Relaxed structures from a DFT study of Cu substituting for Al at the Σ5 (210)[001] symmetric tilt grain boundary in L12 Al3Sc

They can include metastable forms and reference structures, such as a clean host or a free molecule. Learned potentials proposed many of the starting structures, and made any amorphous part.

A periodic cell (Al80CuSc27), relaxed in r2SCAN:
108
Lattice="12.2598 0 0 0 12.2598 0 0 0 12.2598" pbc="T T T"
Sc 4.078 0.005 0.006
Sc 8.183 0.006 0.006
Al 1.996 2.044 0.047
Al 6.131 2.043 0.003
Al 10.266 2.044 0.048
Sc 4.079 4.082 0.006
Sc 8.184 4.081 0.006
Al 2.043 6.127 0.004
Al 6.131 6.125 0.005
Al 10.22 6.127 0.004
Sc 0.001 8.174 0.002
Sc 4.087 8.173 0.003
Sc 8.176 8.173 0.002
Al 2.043 10.22 0.005
Al 6.131 10.221 0.005
Al 10.219 10.22 0.004
Al 1.995 0.049 2.044
Al 6.131 0.002 2.044
Al 10.267 0.049 2.044
Cu 0.002 2.043 2.044
Al 4.099 2.044 2.044
Al 8.163 2.043 2.044
Al 1.996 4.038 2.044
Al 10.268 4.038 2.044
Al 6.131 4.085 2.044
Al 0.001 6.122 2.044
Al 4.077 6.122 2.044
Al 8.185 6.122 2.044
Al 2.043 8.173 2.044
Al 6.131 8.173 2.044
Al 10.219 8.174 2.044
Al 0.001 10.226 2.044
Al 4.077 10.224 2.044
Al 8.185 10.224 2.044
Al 1.996 2.043 4.039
Al 10.266 2.043 4.041
Sc 4.078 0.006 4.082
Sc 8.183 0.005 4.082
Al 6.131 2.043 4.085
Sc 0.001 4.105 4.106
Sc 4.079 4.081 4.082
Sc 8.184 4.082 4.082
Al 2.043 6.127 4.084
Al 6.131 6.125 4.083
Al 10.22 6.127 4.083
Sc 0.001 8.173 4.086
Sc 4.086 8.173 4.085
Sc 8.176 8.173 4.085
Al 2.043 10.22 4.083
Al 6.131 10.221 4.083
Al 10.22 10.22 4.083
Sc 0.001 12.242 4.106
Al 2.043 0.004 6.127
Al 6.131 0.003 6.126
Al 10.219 0.003 6.127
Al 0.001 2.044 6.122
Al 4.077 2.043 6.123
Al 8.185 2.043 6.123
Al 2.042 4.083 6.128
Al 6.131 4.083 6.126
Al 10.22 4.083 6.128
Al 0.001 6.133 6.134
Al 4.088 6.128 6.128
Al 8.174 6.127 6.128
Al 2.046 8.173 6.131
Al 6.131 8.173 6.128
Al 10.216 8.174 6.131
Al 0.001 10.214 6.134
Al 4.088 10.219 6.128
Al 8.174 10.22 6.128
Sc 0.001 0.002 8.174
Sc 4.087 0.002 8.174
Sc 8.175 0.002 8.174
Al 2.043 2.044 8.174
Al 6.131 2.043 8.174
Al 10.219 2.043 8.174
Sc 0.001 4.085 8.174
Sc 4.087 4.085 8.174
Sc 8.175 4.085 8.174
Al 2.046 6.13 8.174
Al 6.131 6.127 8.174
Al 10.216 6.13 8.174
Sc 0.001 8.173 8.174
Sc 4.094 8.174 8.174
Sc 8.168 8.173 8.174
Al 2.047 10.217 8.174
Al 6.131 10.219 8.174
Al 10.216 10.217 8.173
Al 2.043 0.004 10.22
Al 6.131 0.004 10.222
Al 10.22 0.004 10.22
Al 0.002 2.043 10.226
Al 4.077 2.044 10.225
Al 8.185 2.043 10.224
Al 2.043 4.083 10.22
Al 6.131 4.084 10.222
Al 10.22 4.083 10.22
Al 0.002 6.133 10.214
Al 4.088 6.127 10.219
Al 8.174 6.128 10.219
Al 2.046 8.173 10.217
Al 6.131 8.173 10.22
Al 10.216 8.174 10.217
Al 0.001 10.214 10.213
Al 4.088 10.22 10.219
Al 8.175 10.219 10.219
Sc 0.001 4.105 12.242
Sc 0.002 12.242 12.242

A periodic cell (Al125CuSc42), relaxed in r2SCAN with the first 24 atoms held:
168
Lattice="12.2598 0 0 0 9.1379 0 0 0 26.415" pbc="T T T"
Al 2.043 1.541 0.216
Al 6.13 1.541 0.216
Al 10.217 1.541 0.216
Sc 0 8.482 0.871
Sc 4.087 8.482 0.871
Sc 8.173 8.482 0.871
Al 2.043 4.019 1.262
Al 6.13 4.019 1.262
Al 10.217 4.019 1.262
Al 0 2.273 1.929
Al 4.087 2.273 1.929
Al 8.173 2.273 1.929
Al 0 6.841 24.487
Al 4.087 6.841 24.487
Al 8.173 6.841 24.487
Al 2.043 8.588 25.153
Al 6.13 8.588 25.153
Al 10.217 8.588 25.153
Sc 0 3.913 25.544
Sc 4.087 3.913 25.544
Sc 8.173 3.913 25.544
Al 2.043 6.11 26.199
Al 6.13 6.11 26.199
Al 10.217 6.11 26.199
Al 2.045 6.923 2.261
Al 6.132 6.924 2.26
Al 10.219 6.923 2.26
Al 2.044 0.463 2.868
Al 6.131 0.464 2.868
Al 10.218 0.464 2.868
Sc 0.001 5.027 2.981
Sc 4.087 5.027 2.982
Sc 8.174 5.027 2.982
Al 0.001 7.796 3.838
Al 4.086 7.796 3.838
Al 8.173 7.798 3.836
Al 2.042 3.202 3.892
Al 6.127 3.202 3.892
Al 10.216 3.202 3.891
Sc 0 1.389 4.757
Sc 4.084 1.389 4.757
Sc 8.172 1.391 4.757
Al 2.043 5.927 4.826
Al 6.128 5.929 4.823
Al 10.217 5.93 4.823
Al -0.001 4.112 5.721
Al 4.084 4.112 5.722
Al 8.171 4.116 5.719
Al 2.042 8.691 5.665
Al 6.126 8.692 5.664
Al 10.218 8.692 5.664
Al 2.043 2.29 6.624
Al 6.124 2.291 6.619
Al 10.22 2.291 6.619
Sc 0.002 6.858 6.62
Sc 4.083 6.858 6.619
Sc 8.172 6.863 6.614
Al 0.006 0.466 7.53
Al 4.08 0.466 7.53
Al 8.173 0.469 7.516
Al 2.043 5.024 7.582
Al 6.128 5.028 7.571
Al 10.218 5.028 7.571
Al 2.042 7.799 8.422
Al 6.121 7.798 8.41
Al 10.223 7.798 8.41
Sc 0.007 3.191 8.485
Sc 4.079 3.191 8.485
Sc 8.173 3.191 8.476
Al 6.117 1.382 9.342
Al 10.229 1.382 9.343
Al 2.043 1.382 9.361
Al 4.086 5.919 9.396
Al 8.172 5.925 9.382
Al 12.258 5.919 9.397
Sc 8.172 8.698 10.248
Sc 0.021 8.697 10.293
Sc 4.062 8.697 10.293
Al 6.124 4.116 10.36
Al 10.218 4.116 10.36
Al 2.041 4.079 10.455
Al 2.041 6.755 10.939
Al 6.131 6.798 10.947
Al 10.21 6.797 10.947
Al 8.171 2.318 11.291
Al 0.023 2.346 11.359
Al 4.06 2.346 11.358
Al 6.131 0.589 11.951
Al 10.214 0.59 11.951
Al 2.043 0.721 12.051
Sc 4.117 5.276 12.35
Sc 8.173 5.253 12.339
Sc 12.228 5.278 12.349
Cu 2.037 3.08 12.909
Al 6.134 3.055 13.008
Al 10.204 3.055 13.008
Al 2.042 7.623 13.367
Al 6.136 7.614 13.408
Al 10.21 7.614 13.407
Sc 4.131 0.638 14.085
Sc 12.213 0.639 14.085
Sc 8.172 0.67 14.081
Al 2.043 5.042 14.382
Al 6.141 5.15 14.47
Al 10.206 5.151 14.47
Al 0.019 6.857 15.102
Al 4.064 6.858 15.102
Al 8.171 6.882 15.135
Al 2.043 2.274 15.269
Al 6.135 2.219 15.468
Al 10.211 2.219 15.468
Al 2.044 8.713 16.027
Al 6.133 8.684 16.064
Al 10.215 8.684 16.064
Sc 4.098 4.126 16.158
Sc 8.173 4.123 16.177
Sc 12.248 4.125 16.157
Al 0.03 1.367 16.994
Al 4.056 1.367 16.994
Al 8.173 1.355 17.036
Al 2.044 5.945 17.031
Al 6.131 5.951 17.085
Al 10.217 5.95 17.085
Sc 0.008 7.765 17.921
Sc 4.078 7.765 17.921
Sc 8.173 7.763 17.947
Al 2.043 3.208 17.957
Al 6.129 3.224 18.012
Al 10.217 3.224 18.012
Al 2.043 0.459 18.838
Al 6.123 0.466 18.839
Al 10.223 0.466 18.838
Al 0.007 5.037 18.892
Al 4.077 5.037 18.892
Al 8.172 5.037 18.907
Sc 0.005 2.294 19.787
Sc 4.079 2.295 19.788
Sc 8.173 2.294 19.805
Al 2.042 6.863 19.788
Al 6.124 6.864 19.8
Al 10.22 6.863 19.8
Al 2.042 4.121 20.746
Al 0.001 8.688 20.691
Al 4.084 8.688 20.69
Al 8.173 8.688 20.697
Al 6.125 4.123 20.757
Al 10.218 4.122 20.757
Al 2.042 1.366 21.589
Al 6.125 1.363 21.591
Al 10.22 1.363 21.591
Sc 0.002 5.96 21.657
Sc 4.082 5.96 21.657
Sc 8.172 5.961 21.663
Al 2.041 7.773 22.522
Al 6.126 7.773 22.525
Al 10.216 7.772 22.526
Al 0 3.227 22.576
Al 4.083 3.227 22.576
Al 8.172 3.228 22.581
Sc 0.001 0.457 23.43
Sc 4.084 0.457 23.431
Sc 8.173 0.457 23.431
Al 2.04 5.03 23.544
Al 6.125 5.03 23.547
Al 10.215 5.03 23.547
Al 2.042 2.356 24.156
Al 6.127 2.356 24.155
Al 10.216 2.355 24.156

A periodic cell (Al125CuSc42), relaxed in r2SCAN with the first 24 atoms held:
168
Lattice="12.2598 0 0 0 9.1379 0 0 0 26.415" pbc="T T T"
Al 2.043 1.541 0.216
Al 6.13 1.541 0.216
Al 10.217 1.541 0.216
Sc 0 8.482 0.871
Sc 4.087 8.482 0.871
Sc 8.173 8.482 0.871
Al 2.043 4.019 1.262
Al 6.13 4.019 1.262
Al 10.217 4.019 1.262
Al 0 2.273 1.929
Al 4.087 2.273 1.929
Al 8.173 2.273 1.929
Al 0 6.841 24.487
Al 4.087 6.841 24.487
Al 8.173 6.841 24.487
Al 2.043 8.588 25.153
Al 6.13 8.588 25.153
Al 10.217 8.588 25.153
Sc 0 3.913 25.544
Sc 4.087 3.913 25.544
Sc 8.173 3.913 25.544
Al 2.043 6.11 26.199
Al 6.13 6.11 26.199
Al 10.217 6.11 26.199
Al 2.045 6.921 2.259
Al 6.132 6.92 2.259
Al 10.218 6.921 2.259
Al 2.044 0.46 2.868
Al 6.13 0.46 2.867
Al 10.218 0.46 2.867
Sc 0 5.024 2.981
Sc 4.087 5.024 2.981
Sc 8.174 5.022 2.981
Al 0 7.793 3.835
Al 4.086 7.793 3.835
Al 8.173 7.792 3.835
Al 2.042 3.196 3.891
Al 6.128 3.196 3.89
Al 10.216 3.196 3.89
Sc 0.002 1.382 4.762
Sc 4.082 1.382 4.762
Sc 8.172 1.383 4.757
Al 2.043 5.924 4.821
Al 6.13 5.923 4.821
Al 10.216 5.923 4.821
Al 0 4.106 5.718
Al 4.084 4.106 5.718
Al 8.172 4.107 5.717
Al 2.042 8.682 5.663
Al 6.127 8.683 5.664
Al 10.218 8.683 5.664
Al 2.042 2.274 6.63
Al 6.126 2.279 6.617
Al 10.219 2.279 6.617
Sc 0.002 6.853 6.613
Sc 4.084 6.853 6.613
Sc 8.173 6.854 6.613
Al 0.012 0.45 7.541
Al 4.073 0.451 7.541
Al 8.173 0.453 7.518
Al 2.043 5.019 7.568
Al 6.129 5.016 7.563
Al 10.217 5.016 7.564
Al 2.042 7.786 8.429
Al 6.121 7.78 8.413
Al 10.223 7.779 8.414
Sc 0.003 3.179 8.472
Sc 4.082 3.179 8.472
Sc 8.173 3.175 8.473
Al 6.118 1.358 9.338
Al 10.229 1.358 9.338
Al 2.043 1.359 9.423
Al 4.091 5.908 9.377
Al 8.172 5.907 9.378
Al 12.253 5.908 9.378
Al 2.041 4.098 10.343
Al 6.12 4.088 10.348
Al 10.222 4.088 10.349
Sc 0.016 8.658 10.318
Sc 4.067 8.658 10.316
Sc 8.171 8.678 10.257
Al 2.04 6.725 10.935
Al 6.13 6.763 10.948
Al 10.21 6.762 10.948
Al 0.044 2.262 11.306
Al 4.04 2.263 11.307
Al 8.171 2.307 11.287
Al 6.132 0.595 11.947
Al 10.213 0.595 11.948
Cu 2.045 0.695 11.934
Sc 4.097 5.202 12.309
Sc 8.172 5.211 12.323
Sc 12.248 5.202 12.308
Al 2.039 2.999 13.01
Al 6.108 3.051 12.998
Al 10.23 3.052 12.999
Al 2.041 7.766 13.293
Al 6.125 7.636 13.395
Al 10.224 7.637 13.395
Sc 4.087 0.724 14.061
Sc 8.173 0.7 14.073
Sc 12.257 0.725 14.061
Al 2.044 5.215 14.384
Al 6.13 5.17 14.445
Al 10.217 5.17 14.445
Al 0.019 6.916 15.077
Al 4.066 6.917 15.077
Al 8.172 6.9 15.11
Al 2.045 2.228 15.471
Al 6.131 2.238 15.461
Al 10.216 2.239 15.461
Al 2.045 8.707 16.033
Sc 0.009 4.145 16.134
Sc 4.079 4.146 16.135
Al 6.127 8.708 16.051
Al 10.223 8.708 16.051
Sc 8.174 4.145 16.159
Al 4.089 1.373 17.025
Al 8.173 1.373 17.028
Al 12.258 1.372 17.025
Al 2.044 5.969 17.046
Al 6.126 5.965 17.067
Al 10.223 5.965 17.068
Sc 0.003 7.776 17.928
Sc 4.084 7.776 17.927
Sc 8.174 7.777 17.933
Al 2.044 3.244 17.998
Al 6.127 3.242 18.004
Al 10.22 3.242 18.004
Al 2.044 0.475 18.837
Al 6.129 0.476 18.841
Al 10.218 0.476 18.842
Al 0.002 5.049 18.887
Al 4.083 5.049 18.887
Al 8.172 5.049 18.896
Sc 0.001 2.307 19.799
Sc 4.085 2.307 19.8
Sc 8.173 2.307 19.801
Al 2.043 6.874 19.791
Al 6.128 6.873 19.795
Al 10.218 6.874 19.795
Al 0.001 8.697 20.694
Al 4.085 8.697 20.694
Al 8.173 8.697 20.695
Al 2.042 4.133 20.753
Al 6.128 4.133 20.754
Al 10.216 4.133 20.754
Al 2.043 1.371 21.591
Al 6.129 1.372 21.593
Al 10.217 1.371 21.593
Sc 0 5.967 21.656
Sc 4.084 5.968 21.657
Sc 8.172 5.968 21.658
Al 2.042 7.779 22.523
Al 6.127 7.779 22.524
Al 10.216 7.779 22.524
Al -0.001 3.235 22.579
Al 4.086 3.235 22.579
Al 8.172 3.235 22.58
Sc 0 0.462 23.434
Sc 4.086 0.462 23.434
Sc 8.173 0.462 23.434
Al 2.04 5.035 23.547
Al 6.126 5.035 23.546
Al 10.213 5.035 23.547
Al 2.043 2.361 24.156
Al 6.129 2.36 24.156
Al 10.215 2.36 24.157

A periodic cell (Al125CuSc42), relaxed in r2SCAN with the first 24 atoms held:
168
Lattice="12.2598 0 0 0 9.1379 0 0 0 26.415" pbc="T T T"
Al 2.043 1.541 0.216
Al 6.13 1.541 0.216
Al 10.217 1.541 0.216
Sc 0 8.482 0.871
Sc 4.087 8.482 0.871
Sc 8.173 8.482 0.871
Al 2.043 4.019 1.262
Al 6.13 4.019 1.262
Al 10.217 4.019 1.262
Al 0 2.273 1.929
Al 4.087 2.273 1.929
Al 8.173 2.273 1.929
Al 0 6.841 24.487
Al 4.087 6.841 24.487
Al 8.173 6.841 24.487
Al 2.043 8.588 25.153
Al 6.13 8.588 25.153
Al 10.217 8.588 25.153
Sc 0 3.913 25.544
Sc 4.087 3.913 25.544
Sc 8.173 3.913 25.544
Al 2.043 6.11 26.199
Al 6.13 6.11 26.199
Al 10.217 6.11 26.199
Al 2.045 6.926 2.258
Al 6.133 6.925 2.259
Al 10.218 6.925 2.258
Al 2.044 0.462 2.868
Al 6.13 0.462 2.867
Al 10.218 0.463 2.867
Sc 0 5.027 2.975
Sc 4.088 5.028 2.974
Sc 8.174 5.027 2.979
Al 0 7.795 3.836
Al 4.086 7.795 3.836
Al 8.173 7.797 3.836
Al 2.042 3.2 3.888
Al 6.128 3.2 3.889
Al 10.216 3.201 3.889
Sc 0.001 1.384 4.76
Sc 4.083 1.383 4.759
Sc 8.172 1.388 4.757
Al 2.043 5.928 4.815
Al 6.129 5.928 4.821
Al 10.218 5.928 4.821
Al 4.086 4.112 5.711
Al 8.172 4.116 5.716
Al 12.258 4.112 5.711
Al 2.043 8.684 5.676
Al 6.126 8.689 5.665
Al 10.219 8.689 5.665
Al 2.043 2.288 6.613
Al 6.125 2.288 6.615
Al 10.22 2.288 6.614
Sc 0.005 6.857 6.612
Sc 4.081 6.857 6.612
Sc 8.173 6.86 6.613
Al 0.014 0.455 7.537
Al 4.072 0.455 7.537
Al 8.173 0.463 7.516
Al 2.043 5.016 7.544
Al 6.12 5.035 7.574
Al 10.227 5.035 7.575
Al 6.116 7.79 8.413
Al 10.228 7.79 8.413
Sc 0.006 3.192 8.467
Sc 4.08 3.192 8.467
Sc 8.173 3.19 8.466
Al 2.042 7.75 8.482
Al 2.044 1.379 9.348
Al 6.12 1.375 9.331
Al 10.227 1.375 9.332
Al 0.052 5.938 9.419
Al 4.032 5.938 9.418
Al 8.172 5.923 9.379
Al 6.121 4.121 10.342
Al 10.221 4.121 10.342
Sc 0.015 8.678 10.308
Sc 4.069 8.678 10.307
Sc 8.172 8.692 10.255
Al 2.042 4.174 10.359
Cu 2.041 6.701 10.862
Al 6.123 6.777 10.938
Al 10.218 6.777 10.938
Al 0.001 2.335 11.283
Al 4.083 2.336 11.283
Al 8.172 2.326 11.28
Al 6.132 0.604 11.945
Al 10.213 0.604 11.945
Al 2.044 0.646 11.959
Sc 8.172 5.242 12.331
Sc 0.002 5.26 12.335
Sc 4.083 5.26 12.334
Al 2.039 3.086 13.004
Al 6.12 3.065 12.998
Al 10.219 3.065 12.999
Al 2.043 7.566 13.196
Al 6.13 7.632 13.389
Al 10.217 7.632 13.389
Sc 4.095 0.697 14.06
Sc 8.173 0.696 14.066
Sc 12.252 0.698 14.06
Al 2.044 5.187 14.446
Al 6.13 5.165 14.457
Al 10.217 5.165 14.456
Al 0.013 6.904 15.085
Al 4.073 6.904 15.085
Al 8.172 6.896 15.116
Al 2.044 2.222 15.455
Al 6.132 2.235 15.459
Al 10.216 2.235 15.459
Al 2.045 8.683 16.002
Al 6.13 8.7 16.05
Al 10.22 8.7 16.05
Sc 0.004 4.137 16.153
Sc 4.083 4.138 16.153
Sc 8.173 4.138 16.166
Al 0.001 1.364 17.02
Al 4.086 1.364 17.02
Al 8.173 1.366 17.026
Al 2.044 5.957 17.073
Al 6.129 5.96 17.076
Al 10.221 5.959 17.076
Sc 0.004 7.771 17.926
Sc 4.083 7.771 17.926
Sc 8.174 7.771 17.937
Al 2.043 3.231 18.001
Al 6.128 3.233 18.007
Al 10.219 3.233 18.007
Al 2.044 0.468 18.834
Al 6.129 0.468 18.842
Al 10.218 0.468 18.842
Al 0.001 5.043 18.896
Al 4.085 5.043 18.896
Al 8.172 5.043 18.901
Sc 0.001 2.298 19.798
Sc 4.085 2.299 19.798
Sc 8.173 2.299 19.801
Al 2.043 6.871 19.795
Al 6.127 6.869 19.798
Al 10.218 6.869 19.797
Al 0.001 8.691 20.694
Al 4.085 8.691 20.694
Al 8.173 8.692 20.697
Al 2.043 4.127 20.755
Al 6.128 4.128 20.757
Al 10.216 4.128 20.756
Al 2.043 1.366 21.592
Al 6.128 1.367 21.594
Al 10.217 1.367 21.594
Sc 0 5.964 21.66
Sc 4.085 5.964 21.66
Sc 8.172 5.964 21.66
Al 2.042 7.776 22.525
Al 6.127 7.776 22.525
Al 10.215 7.776 22.525
Al -0.001 3.231 22.58
Al 4.085 3.231 22.579
Al 8.172 3.231 22.58
Sc 0 0.459 23.433
Sc 4.086 0.459 23.433
Sc 8.173 0.46 23.434
Al 2.041 5.032 23.547
Al 6.126 5.032 23.547
Al 10.214 5.032 23.547
Al 2.042 2.358 24.156
Al 6.129 2.358 24.157
Al 10.216 2.358 24.157

A periodic cell (Al125CuSc42), relaxed in r2SCAN with the first 24 atoms held:
168
Lattice="12.2598 0 0 0 9.1379 0 0 0 26.415" pbc="T T T"
Al 2.043 1.541 0.216
Al 6.13 1.541 0.216
Al 10.217 1.541 0.216
Sc 0 8.482 0.871
Sc 4.087 8.482 0.871
Sc 8.173 8.482 0.871
Al 2.043 4.019 1.262
Al 6.13 4.019 1.262
Al 10.217 4.019 1.262
Al 0 2.273 1.929
Al 4.087 2.273 1.929
Al 8.173 2.273 1.929
Al 0 6.841 24.487
Al 4.087 6.841 24.487
Al 8.173 6.841 24.487
Al 2.043 8.588 25.153
Al 6.13 8.588 25.153
Al 10.217 8.588 25.153
Sc 0 3.913 25.544
Sc 4.087 3.913 25.544
Sc 8.173 3.913 25.544
Al 2.043 6.11 26.199
Al 6.13 6.11 26.199
Al 10.217 6.11 26.199
Al 2.047 6.923 2.258
Al 6.131 6.923 2.258
Al 10.216 6.923 2.258
Al 2.045 0.462 2.864
Al 6.13 0.463 2.867
Al 10.216 0.462 2.864
Sc 0 5.028 2.975
Sc 4.089 5.027 2.979
Sc 8.171 5.027 2.979
Al 0 7.796 3.83
Al 4.088 7.795 3.836
Al 8.172 7.796 3.835
Al 2.043 3.2 3.886
Al 6.128 3.2 3.892
Al 10.213 3.2 3.885
Sc 12.258 1.387 4.748
Sc 4.086 1.387 4.755
Sc 8.17 1.387 4.755
Al 2.045 5.927 4.817
Al 6.13 5.928 4.823
Al 10.214 5.927 4.817
Al 4.086 4.11 5.719
Al 8.17 4.11 5.719
Al 12.258 4.112 5.704
Al 2.043 8.687 5.652
Al 6.129 8.69 5.668
Al 10.214 8.687 5.652
Al 2.042 2.285 6.609
Al 6.129 2.287 6.622
Al 10.215 2.284 6.61
Sc -0.001 6.857 6.608
Sc 4.087 6.856 6.614
Sc 8.171 6.856 6.614
Al -0.001 0.462 7.508
Al 4.084 0.463 7.524
Al 8.175 0.463 7.523
Al 2.043 5.021 7.564
Al 6.129 5.019 7.573
Al 10.216 5.021 7.564
Sc -0.001 3.188 8.426
Al 2.043 7.791 8.398
Al 6.129 7.787 8.42
Al 10.214 7.79 8.398
Sc 4.074 3.183 8.484
Sc 8.184 3.183 8.483
Al 6.129 1.374 9.341
Al 2.003 1.388 9.352
Al 10.255 1.388 9.352
Al 4.089 5.912 9.389
Al 8.168 5.912 9.389
Al 12.258 5.899 9.372
Sc 12.258 8.644 10.23
Sc 4.062 8.693 10.274
Sc 8.194 8.693 10.274
Al 1.961 4.058 10.378
Al 6.128 4.103 10.355
Al 10.293 4.058 10.377
Al 2.042 6.763 10.932
Al 10.211 6.762 10.931
Al 6.127 6.778 10.96
Al 4.051 2.313 11.312
Al 8.204 2.313 11.312
Cu 12.256 2.288 11.291
Al 1.957 0.634 11.935
Al 6.129 0.588 11.943
Al 10.301 0.634 11.934
Sc 4.064 5.208 12.327
Sc 8.194 5.206 12.326
Sc 12.258 5.357 12.362
Al 1.806 3.055 12.969
Al 6.125 3.05 12.993
Al 10.444 3.054 12.968
Al 2.051 7.637 13.379
Al 6.129 7.633 13.409
Al 10.206 7.637 13.378
Sc 4.073 0.697 14.054
Sc 8.184 0.697 14.054
Sc 12.257 0.656 14.112
Al 6.13 5.159 14.448
Al 2.052 5.146 14.453
Al 10.207 5.146 14.454
Al 4.084 6.893 15.114
Al 8.172 6.892 15.115
Al 12.258 6.887 15.118
Al 2.045 2.243 15.442
Al 10.214 2.243 15.442
Al 6.13 2.229 15.455
Al 2.047 8.701 16.056
Al 6.131 8.701 16.053
Al 10.215 8.701 16.056
Sc -0.001 4.132 16.151
Sc 4.093 4.139 16.172
Sc 8.166 4.138 16.172
Al 0 1.37 17.03
Al 4.083 1.365 17.02
Al 8.176 1.365 17.02
Al 2.042 5.955 17.077
Al 6.131 5.962 17.077
Al 10.218 5.956 17.077
Sc -0.001 7.771 17.937
Sc 4.085 7.77 17.939
Sc 8.174 7.771 17.94
Al 2.041 3.229 18.005
Al 6.13 3.231 18.01
Al 10.218 3.229 18.005
Al 2.042 0.469 18.847
Al 6.13 0.469 18.844
Al 10.218 0.469 18.846
Al 4.085 5.044 18.904
Al 8.172 5.043 18.904
Al 12.259 5.042 18.9
Sc -0.001 2.299 19.804
Sc 4.085 2.299 19.8
Sc 8.173 2.3 19.801
Al 2.041 6.868 19.801
Al 6.129 6.869 19.802
Al 10.216 6.868 19.802
Al 0 8.692 20.7
Al 4.086 8.693 20.699
Al 8.173 8.693 20.699
Al 2.042 4.128 20.759
Al 6.129 4.127 20.76
Al 10.216 4.127 20.758
Al 2.042 1.367 21.596
Al 6.129 1.368 21.596
Al 10.216 1.368 21.596
Sc 4.085 5.964 21.663
Sc 8.173 5.964 21.663
Sc 12.258 5.963 21.663
Al 2.041 7.776 22.527
Al 6.128 7.776 22.527
Al 10.215 7.776 22.527
Al 4.086 3.231 22.582
Al 8.172 3.231 22.581
Al 12.258 3.231 22.582
Sc -0.001 0.461 23.436
Sc 4.086 0.46 23.436
Sc 8.173 0.46 23.436
Al 2.04 5.033 23.549
Al 6.127 5.033 23.549
Al 10.213 5.033 23.55
Al 2.042 2.359 24.158
Al 6.129 2.358 24.158
Al 10.215 2.359 24.158
